Relaxed surfaces of Au3Al2Ga4 (P-3m1)

Miller indices refer to the conventional cell with roughly a = 4.3 Å, c = 10.5 Å. A slab's termination, or an adsorbate's site, needn't be the most stable one. Unless it was free, the lattice is the bulk crystal's, which may come from another functional.

A (0001) slab (2 Al, 3 Au and 4 Ga atoms), relaxed in r2SCAN:
9
Lattice="4.2774 0 0 -2.1387 3.7043 0 0 0 22.9075" pbc="T T F"
Ga 2.139 1.235 7.154
Au 0 2.47 7.923
Al 0 0 8.785
Ga 0 2.47 10.535
Au 0 0 11.454
Ga 2.139 1.235 12.372
Al 0 0 14.123
Au 2.139 1.235 14.985
Ga 0 2.47 15.754

A (10-11) slab (6 Al, 9 Au and 12 Ga atoms), relaxed in r2SCAN:
27
Lattice="4.2774 0 0 2.1387 11.103 0 0 0 22.9618" pbc="T T F"
Ga 2.136 3.717 7.039
Ga 2.135 11.076 7.103
Al 4.271 7.358 7.393
Au 4.271 2.438 7.86
Au 4.271 9.869 7.936
Au 2.129 6.128 8.021
Al 2.132 1.24 8.768
Ga 2.131 8.638 8.823
Ga 4.268 4.861 8.879
Ga 4.278 2.459 10.5
Al 2.137 6.119 10.62
Ga 4.277 9.883 10.593
Au 2.14 1.251 11.418
Au 4.276 4.909 11.544
Au 2.139 8.631 11.481
Al 4.279 0.04 12.342
Ga 4.278 7.379 12.369
Ga 2.138 3.7 12.462
Ga 2.148 1.298 14.082
Ga 2.146 8.625 14.139
Al 4.284 4.919 14.194
Au 0.009 0.032 14.941
Au 4.284 7.394 15.026
Au 2.145 3.721 15.102
Al 4.284 9.904 15.569
Ga 4.28 2.442 15.922
Ga 2.143 6.187 15.859

A (10-12) slab (8 Al, 12 Au and 16 Ga atoms), relaxed in r2SCAN:
36
Lattice="4.2774 0 0 0 12.8235 0 0 0 26.3242" pbc="T T F"
Al 0 6.126 7.544
Au 2.139 4.743 7.881
Ga 0 3.265 8.138
Ga 2.139 9.934 8.187
Au 0 8.539 8.567
Ga 0 0.785 8.892
Ga 2.139 7.122 9.062
Au 2.139 12.199 9.448
Al 0 10.782 9.958
Al 2.139 4.114 10.324
Au 0 2.767 10.871
Ga 0 7.857 11.137
Ga 2.139 1.33 11.195
Au 2.139 6.429 11.634
Ga 2.139 11.465 12.018
Ga 0 5.006 12.166
Au 0 10.069 12.514
Al 2.139 8.676 13.015
Al 0 1.99 13.31
Au 2.139 0.598 13.811
Ga 2.139 5.66 14.158
Ga 0 12.025 14.306
Au 0 4.237 14.691
Ga 0 9.336 15.129
Ga 2.139 2.81 15.187
Au 2.139 7.899 15.453
Al 0 6.553 16.001
Al 2.139 12.708 16.366
Au 0 11.291 16.876
Ga 0 3.544 17.262
Ga 2.139 9.882 17.432
Au 2.139 2.127 17.758
Ga 0 0.733 18.137
Ga 2.139 7.401 18.186
Au 0 5.923 18.443
Al 2.139 4.54 18.78

A (20-21) slab (12 Al, 18 Au and 24 Ga atoms), relaxed in r2SCAN with the first 21 atoms held:
54
Lattice="4.2774 0 0 2.1387 21.259 0 0 0 26.0761" pbc="T T F"
Ga 4.277 8.577 11.058
Au 2.139 2.354 11.211
Al 2.139 17.383 11.362
Ga 2.139 4.954 11.671
Au 2.139 19.968 11.82
Ga 4.277 13.723 11.969
Al 4.277 1.294 12.277
Au 4.277 16.323 12.429
Ga 2.139 10.1 12.581
Ga 4.277 18.884 12.882
Au 2.139 12.661 13.035
Al 4.277 6.431 13.186
Ga 2.139 15.26 13.495
Au 4.277 9.016 13.644
Ga 2.139 2.771 13.793
Al 4.277 11.601 14.101
Au 2.139 5.371 14.253
Ga 2.139 20.407 14.405
Ga 2.139 7.932 14.706
Au 4.277 1.708 14.858
Al 4.277 16.737 15.01
Ga 4.272 0.113 6.939
Au 4.269 2.576 7.674
Al 4.272 17.956 7.9
Au 4.27 20.495 8.086
Ga 2.138 14.334 8.288
Al 2.131 1.77 8.701
Au 2.133 16.897 8.783
Ga 4.275 10.699 8.949
Ga 2.132 19.487 9.225
Au 4.277 13.245 9.348
Al 2.138 7.108 9.714
Ga 4.272 15.809 9.846
Au 2.138 9.644 9.962
Ga 4.277 3.505 10.07
Al 2.137 12.207 10.427
Au 4.278 6.008 10.572
Ga 4.276 21.032 10.722
Ga 4.278 4.252 15.172
Au 4.277 19.368 15.511
Ga 2.144 13.117 15.654
Al 2.139 0.623 16.035
Au 2.137 15.705 16.105
Ga 4.285 9.355 16.318
Ga 2.139 18.262 16.457
Au 4.282 11.978 16.681
Al 2.147 5.686 16.917
Ga 4.277 14.574 17.134
Au 2.147 8.25 17.358
Al 2.142 10.844 17.465
Ga 4.284 1.526 17.643
Au 4.286 4.464 17.739
Ga 2.146 2.929 17.914
Ga 4.285 7.074 18.267
